Relaxed surfaces of Al3IrTc (I4mm)

Miller indices refer to the conventional cell with roughly a = 3.1 Å, c = 14.3 Å. A slab's termination, or an adsorbate's site, needn't be the most stable one. Unless it was free, the lattice is the bulk crystal's, which may come from another functional.

A (001) slab (3 Al, 1 Ir and 1 Tc atoms), relaxed in RPBE with the first atom held:
5
Lattice="3.148 0 0 0 3.148 0 0 0 20.1414" pbc="T T F"
Al 0 0 9.966
Al 0 0 7.263
Tc 1.574 1.574 8.521
Ir 1.574 1.574 11.631
Al 0 0 12.838

A (001) slab with CO added as an adsorbate (12 Al, 1 C, 4 Ir, 1 O and 4 Tc atoms), relaxed in RPBE with the first 8 atoms held:
22
Lattice="6.296 0 0 0 6.296 0 0 0 20.1414" pbc="T T F"
Al 0 0 6.053
Al 3.148 0 6.053
Al 0 3.148 6.053
Al 3.148 3.148 6.053
Ir 1.574 1.574 7.26
Ir 4.722 1.574 7.26
Ir 1.574 4.722 7.26
Ir 4.722 4.722 7.26
Al 0.075 0.075 8.927
Al 3.073 0.075 8.927
Al 0.075 3.073 8.927
Al 3.073 3.073 8.927
Tc 4.722 4.722 10.093
Tc 4.722 1.574 10.352
Tc 1.574 4.722 10.352
Tc 1.574 1.574 10.935
Al 3.297 3.298 11.604
Al 6.147 3.297 11.604
Al 3.297 6.147 11.604
Al 6.147 6.147 11.604
C 1.575 1.574 12.811
O 1.575 1.574 14.003

A (001) slab with CO added as an adsorbate (12 Al, 1 C, 4 Ir, 1 O and 4 Tc atoms), relaxed in RPBE with the first 12 atoms held:
22
Lattice="6.296 0 0 0 6.296 0 0 0 20.1414" pbc="T T F"
Al 0 0 6.013
Al 3.148 0 6.013
Al 0 3.148 6.013
Al 3.148 3.148 6.013
Tc 1.574 1.574 7.271
Tc 4.722 1.574 7.271
Tc 1.574 4.722 7.271
Tc 4.722 4.722 7.271
Al 0 0 8.716
Al 3.148 0 8.716
Al 0 3.148 8.716
Al 3.148 3.148 8.716
Ir 1.574 1.538 10.14
Ir 1.574 4.747 10.279
Ir 4.722 1.658 10.444
Ir 4.722 4.737 10.552
Al 0.037 0.052 11.733
Al 3.111 0.051 11.733
Al 0.16 3.134 11.685
Al 2.989 3.134 11.685
C 1.574 1.163 12.399
O 1.574 2.542 12.939

A (001) slab (12 Al, 4 Ir and 4 Tc atoms), relaxed in RPBE with the first 8 atoms held:
20
Lattice="6.296 0 0 0 6.296 0 0 0 20.1414" pbc="T T F"
Al 0 0 6.053
Al 3.148 0 6.053
Al 0 3.148 6.053
Al 3.148 3.148 6.053
Ir 1.574 1.574 7.26
Ir 4.722 1.574 7.26
Ir 1.574 4.722 7.26
Ir 4.722 4.722 7.26
Al 0.001 0.001 8.925
Al 3.147 0.001 8.925
Al 0.001 3.147 8.925
Al 3.147 3.147 8.925
Tc 1.574 1.574 10.382
Tc 4.722 1.574 10.365
Tc 1.574 4.722 10.365
Tc 4.722 4.722 10.372
Al 3.15 3.15 11.627
Al 6.294 3.15 11.627
Al 3.15 6.294 11.627
Al 6.294 6.294 11.627
